Relaxed structures: P63/mmc Ru(10-10) on I4/mmm TiAl3(112)

7 cells of Ru(10-10) on 3 of TiAl3(112), with [1-21-3] along [11-1]; the film is strained by +1.4% and +0.1% in the plane and −0.3% along its normal. The learned potential PET-MAD placed the film on the substrate, for up to three pairs of terminations. DFT then relaxed up to 6 Å on each side of the interface, with the rest of the substrate held and the rest of the film rigid, and the same atoms of each slab alone.

The interface (Al54Ru70Ti18), relaxed in r2SCAN+rVV10:
142
Lattice="5.0545 0 0 0 16.1884 0 0 0 38.4" pbc="T T F"
Al 2.72 0.004 7.557
Al 0.319 1.389 7.61
Al 0.317 4.015 7.612
Al 2.72 5.4 7.557
Al 0.319 6.785 7.61
Al 0.317 9.411 7.612
Al 2.72 10.796 7.557
Al 0.319 12.181 7.61
Al 0.317 14.807 7.612
Ti 2.913 2.7 7.664
Ti 2.913 8.097 7.664
Ti 2.913 13.493 7.664
Ti 4.329 0.001 9.854
Al 1.809 1.349 9.882
Al 4.361 2.699 9.917
Al 1.81 4.047 9.882
Ti 4.329 5.397 9.854
Al 1.809 6.745 9.882
Al 4.361 8.095 9.917
Al 1.81 9.443 9.882
Ti 4.329 10.793 9.854
Al 1.809 12.141 9.882
Al 4.361 13.491 9.917
Al 1.81 14.839 9.882
Al 0.734 0 12.163
Al 3.261 1.349 12.163
Ti 0.734 2.698 12.163
Al 3.261 4.047 12.163
Al 0.734 5.396 12.163
Al 3.261 6.745 12.163
Ti 0.734 8.094 12.163
Al 3.261 9.443 12.163
Al 0.734 10.792 12.163
Al 3.261 12.141 12.163
Ti 0.734 13.49 12.163
Al 3.261 14.839 12.163
Ti 2.174 0 14.444
Al 4.701 1.349 14.444
Al 2.174 2.698 14.444
Al 4.701 4.047 14.444
Ti 2.174 5.396 14.444
Al 4.701 6.745 14.444
Al 2.174 8.094 14.444
Al 4.701 9.443 14.444
Ti 2.174 10.792 14.444
Al 4.701 12.141 14.444
Al 2.174 13.49 14.444
Al 4.701 14.839 14.444
Al 1.107 4.026 16.742
Al 3.687 5.391 16.746
Al 1.132 6.739 16.733
Al 1.147 9.479 16.725
Al 3.657 10.784 16.658
Al 1.069 12.163 16.662
Ti 3.633 13.474 16.731
Al 1.049 14.814 16.7
Al 3.541 16.164 16.685
Al 1.077 1.327 16.779
Ti 3.597 2.67 16.762
Ti 3.652 8.117 16.759
Al 2.559 12.038 18.744
Al 0.372 8.158 18.927
Ti 4.884 16.07 18.934
Al 5.011 2.648 19.025
Al 2.626 4.012 18.974
Al 2.693 6.793 18.953
Ti 5.008 10.868 18.984
Al 2.34 14.719 18.952
Al 2.472 1.327 19.337
Ti 0.09 5.419 19.299
Al 2.684 9.427 19.299
Al 4.975 13.477 19.37
Ru 4.138 7.836 20.928
Ru 1.924 12.61 20.933
Ru 4.945 0.987 20.968
Ru 1.335 3.269 20.979
Ru 2.77 5.516 20.988
Ru 0.731 10.093 21.002
Ru 3.554 14.857 21.017
Ru 3.862 3.264 21.705
Ru 1.661 7.81 21.658
Ru 3.209 10.25 21.681
Ru 4.518 12.466 21.71
Ru 1 14.888 21.667
Ru 2.421 0.957 21.819
Ru 0.237 5.556 21.787
Ru 4.923 9.008 23.245
Ru 1.336 11.351 23.23
Ru 0.614 2.111 23.299
Ru 2.048 4.402 23.276
Ru 3.48 6.729 23.252
Ru 2.767 13.661 23.253
Ru 4.232 15.976 23.29
Ru 3.145 2.102 24.018
Ru 4.566 4.401 24.018
Ru 0.97 6.732 24.019
Ru 2.391 9.038 23.958
Ru 3.857 11.344 24.015
Ru 0.247 13.655 23.971
Ru 1.685 15.97 24.024
Ru 4.936 0.941 25.586
Ru 1.324 3.247 25.578
Ru 2.771 5.568 25.577
Ru 4.207 7.883 25.567
Ru 0.609 10.188 25.559
Ru 2.045 12.501 25.568
Ru 3.494 14.812 25.574
Ru 2.409 0.939 26.331
Ru 3.853 3.252 26.331
Ru 0.243 5.565 26.331
Ru 1.687 7.877 26.331
Ru 3.131 10.19 26.331
Ru 4.575 12.502 26.331
Ru 0.965 14.815 26.331
Ru 0.604 2.094 27.916
Ru 2.048 4.407 27.916
Ru 3.492 6.719 27.916
Ru 4.936 9.032 27.916
Ru 1.326 11.344 27.916
Ru 2.77 13.657 27.916
Ru 4.214 15.97 27.916
Ru 3.133 2.092 28.679
Ru 4.577 4.405 28.679
Ru 0.967 6.718 28.679
Ru 2.411 9.03 28.679
Ru 3.855 11.343 28.679
Ru 0.245 13.656 28.679
Ru 1.689 15.968 28.679
Ru 4.937 0.937 30.2
Ru 1.327 3.249 30.2
Ru 2.771 5.562 30.2
Ru 4.215 7.875 30.2
Ru 0.605 10.187 30.2
Ru 2.049 12.5 30.2
Ru 3.493 14.813 30.2
Ru 2.408 0.941 30.85
Ru 3.852 3.253 30.85
Ru 0.242 5.566 30.85
Ru 1.686 7.878 30.85
Ru 3.13 10.191 30.85
Ru 4.574 12.504 30.85
Ru 0.964 14.816 30.85

The strained slab of P63/mmc Ru(10-10) alone (Ru70), relaxed in r2SCAN+rVV10:
70
Lattice="5.0545 0 0 0 16.1884 0 0 0 23.04" pbc="T T F"
Ru 4.912 0.909 6.622
Ru 1.302 3.221 6.622
Ru 2.745 5.534 6.622
Ru 4.19 7.846 6.622
Ru 0.58 10.159 6.622
Ru 2.024 12.472 6.622
Ru 3.468 14.784 6.622
Ru 2.385 0.907 7.269
Ru 3.83 3.22 7.269
Ru 0.219 5.532 7.269
Ru 1.664 7.845 7.269
Ru 3.108 10.158 7.269
Ru 4.552 12.47 7.269
Ru 0.942 14.783 7.269
Ru 0.581 2.064 8.812
Ru 2.025 4.376 8.812
Ru 3.469 6.689 8.812
Ru 4.914 9.002 8.812
Ru 1.303 11.314 8.812
Ru 2.747 13.627 8.812
Ru 4.191 15.939 8.812
Ru 3.107 2.064 9.56
Ru 4.552 4.377 9.56
Ru 0.941 6.689 9.56
Ru 2.385 9.002 9.56
Ru 3.829 11.315 9.56
Ru 0.219 13.627 9.56
Ru 1.663 15.94 9.56
Ru 4.913 0.908 11.146
Ru 1.302 3.22 11.146
Ru 2.747 5.533 11.146
Ru 4.191 7.846 11.146
Ru 0.58 10.158 11.146
Ru 2.025 12.471 11.146
Ru 3.469 14.784 11.146
Ru 2.386 0.908 11.891
Ru 3.83 3.221 11.891
Ru 0.219 5.534 11.891
Ru 1.663 7.846 11.891
Ru 3.108 10.159 11.891
Ru 4.552 12.472 11.891
Ru 0.941 14.784 11.891
Ru 0.58 2.063 13.476
Ru 2.024 4.375 13.476
Ru 3.468 6.688 13.476
Ru 4.912 9.001 13.476
Ru 1.302 11.313 13.476
Ru 2.746 13.626 13.476
Ru 4.19 15.939 13.476
Ru 3.109 2.062 14.239
Ru 4.553 4.374 14.239
Ru 0.943 6.687 14.239
Ru 2.387 8.999 14.239
Ru 3.831 11.312 14.239
Ru 0.221 13.625 14.239
Ru 1.665 15.937 14.239
Ru 4.913 0.906 15.761
Ru 1.303 3.219 15.761
Ru 2.747 5.531 15.761
Ru 4.191 7.844 15.761
Ru 0.581 10.156 15.761
Ru 2.025 12.469 15.761
Ru 3.469 14.782 15.761
Ru 2.384 0.91 16.41
Ru 3.828 3.222 16.41
Ru 0.218 5.535 16.41
Ru 1.662 7.848 16.41
Ru 3.106 10.16 16.41
Ru 4.55 12.473 16.41
Ru 0.94 14.785 16.41
